Relaxed structures: P42/mnm GeO2(100) on P63/mmc SrCuAs(10-10)

3 cells of GeO2(100) on 1 of SrCuAs(10-10), with [010] along [1-210]; the film is strained by −1.3% and −3.6% in the plane and +2.7% along its normal. The learned potential PET-MAD placed the film on the substrate, for up to three pairs of terminations. DFT then relaxed up to 6 Å on each side of the interface, with the rest of the substrate held and the rest of the film rigid, and the same atoms of each slab alone.

The interface (12 As, 12 Cu, 24 Ge, 48 O and 12 Sr atoms), relaxed in r2SCAN+rVV10:
108
Lattice="4.242 0 0 0 8.5123 0 0 0 56" pbc="T T F"
Cu 2.121 6.383 6.939
As 0 6.378 7.774
Sr 2.124 0.025 9.044
Sr 2.122 4.232 9.042
As 0.001 2.127 10.168
Cu 4.239 6.385 10.212
Cu 2.122 2.131 11.435
As 2.119 6.383 11.424
Sr 0 0 12.654
Sr 0 4.256 12.654
As 2.121 2.128 13.878
Cu 2.121 6.384 13.878
Cu 0 2.128 15.103
As 0 6.384 15.103
Sr 2.121 0 16.327
Sr 2.121 4.256 16.327
As 0 2.128 17.552
Cu 0 6.384 17.552
Cu 2.121 2.128 18.776
As 2.121 6.384 18.776
Sr 0 0 20.001
Sr 0 4.256 20.001
As 2.121 2.128 21.226
Cu 2.121 6.384 21.226
Cu 0 2.128 22.45
As 0 6.384 22.45
Sr 2.112 4.275 23.691
Sr 2.112 8.492 23.691
As 4.223 2.127 24.884
Cu 4.226 6.383 24.91
Cu 2.1 2.127 26.039
As 2.1 6.383 26.144
Sr 4.208 4.293 27.379
Sr 4.208 8.472 27.378
As 2.044 2.127 28.431
Cu 4.128 2.126 29.411
O 0.286 4.952 31.263
O 0.286 7.799 31.263
O 0.189 2.119 31.371
Ge 0.849 0.681 32.291
Ge 0.849 3.558 32.291
Ge 0.828 6.376 32.258
O 1.911 2.12 33.005
O 1.909 4.966 33.019
O 1.909 7.785 33.019
O 3.965 0.693 33.736
O 3.965 3.546 33.736
O 3.964 6.375 33.724
Ge 3.026 2.119 34.525
Ge 3.025 4.959 34.531
Ge 3.025 7.792 34.531
O 2.132 0.701 35.338
O 2.132 3.538 35.338
O 2.136 6.376 35.343
O 0.014 2.119 35.964
O 0.014 4.958 35.965
O 0.014 7.792 35.965
Ge 0.899 0.7 36.789
Ge 0.899 3.537 36.789
Ge 0.899 6.375 36.789
O 1.764 2.122 37.631
O 1.764 4.959 37.631
O 1.764 7.797 37.631
O 3.884 0.704 38.206
O 3.884 3.541 38.206
O 3.884 6.379 38.206
Ge 3.02 2.118 39.048
Ge 3.02 4.955 39.048
Ge 3.02 7.793 39.048
O 2.155 0.696 39.889
O 2.155 3.534 39.889
O 2.155 6.371 39.889
O 0.034 2.115 40.466
O 0.034 4.953 40.466
O 0.034 7.79 40.466
Ge 0.899 0.7 41.306
Ge 0.899 3.537 41.306
Ge 0.899 6.375 41.306
O 1.764 2.122 42.148
O 1.764 4.959 42.148
O 1.764 7.797 42.148
O 3.884 0.704 42.723
O 3.884 3.541 42.723
O 3.884 6.379 42.723
Ge 3.02 2.118 43.565
Ge 3.02 4.955 43.565
Ge 3.02 7.793 43.565
O 2.14 0.7 44.388
O 2.14 3.537 44.388
O 2.14 6.375 44.388
O 0.023 2.119 45.005
O 0.023 4.957 45.005
O 0.023 7.794 45.005
Ge 0.903 0.7 45.824
Ge 0.903 3.537 45.824
Ge 0.903 6.374 45.824
O 1.849 2.119 46.606
O 1.849 4.956 46.606
O 1.849 7.794 46.606
O 4.035 0.7 47.323
O 4.035 3.538 47.323
O 4.035 6.375 47.323
Ge 2.951 2.117 48.072
Ge 2.951 4.955 48.072
Ge 2.951 7.792 48.072
O 2.398 0.699 49.041
O 2.398 3.536 49.041
O 2.398 6.374 49.041

The strained slab of P42/mnm GeO2(100) alone (24 Ge and 48 O atoms), relaxed in r2SCAN+rVV10:
72
Lattice="4.242 0 0 0 8.5123 0 0 0 32" pbc="T T F"
O 0.228 2.119 7.145
O 0.228 4.956 7.145
O 0.227 7.794 7.146
Ge 0.786 0.7 8.108
Ge 0.787 3.538 8.107
Ge 0.786 6.375 8.107
O 1.873 2.119 8.857
O 1.873 4.957 8.857
O 1.872 7.794 8.858
O 3.93 0.701 9.575
O 3.93 3.539 9.574
O 3.929 6.376 9.574
Ge 2.984 2.12 10.354
Ge 2.984 4.957 10.354
Ge 2.983 7.795 10.354
O 2.101 0.701 11.175
O 2.101 3.539 11.175
O 2.101 6.376 11.175
O 4.218 2.12 11.793
O 4.218 4.957 11.793
O 4.218 7.795 11.793
Ge 0.86 0.7 12.612
Ge 0.86 3.538 12.612
Ge 0.86 6.375 12.612
O 1.725 2.123 13.454
O 1.725 4.96 13.454
O 1.725 7.798 13.454
O 3.845 0.705 14.029
O 3.845 3.542 14.029
O 3.845 6.38 14.029
Ge 2.981 2.119 14.871
Ge 2.981 4.956 14.871
Ge 2.981 7.794 14.871
O 2.116 0.697 15.713
O 2.116 3.535 15.713
O 2.116 6.372 15.713
O 4.237 2.116 16.289
O 4.237 4.954 16.289
O 4.237 7.791 16.289
Ge 0.86 0.7 17.13
Ge 0.86 3.538 17.13
Ge 0.86 6.375 17.13
O 1.725 2.123 17.971
O 1.725 4.96 17.971
O 1.725 7.798 17.971
O 3.845 0.705 18.547
O 3.845 3.542 18.547
O 3.845 6.38 18.547
Ge 2.981 2.119 19.388
Ge 2.981 4.956 19.388
Ge 2.981 7.794 19.388
O 2.101 0.701 20.212
O 2.101 3.538 20.212
O 2.101 6.376 20.212
O 4.226 2.12 20.828
O 4.226 4.957 20.828
O 4.226 7.795 20.828
Ge 0.864 0.7 21.647
Ge 0.864 3.538 21.647
Ge 0.864 6.375 21.647
O 1.81 2.119 22.429
O 1.81 4.957 22.429
O 1.81 7.794 22.429
O 3.996 0.701 23.146
O 3.996 3.538 23.146
O 3.996 6.376 23.146
Ge 2.912 2.118 23.896
Ge 2.912 4.956 23.896
Ge 2.912 7.793 23.896
O 2.359 0.7 24.864
O 2.359 3.537 24.864
O 2.359 6.375 24.864
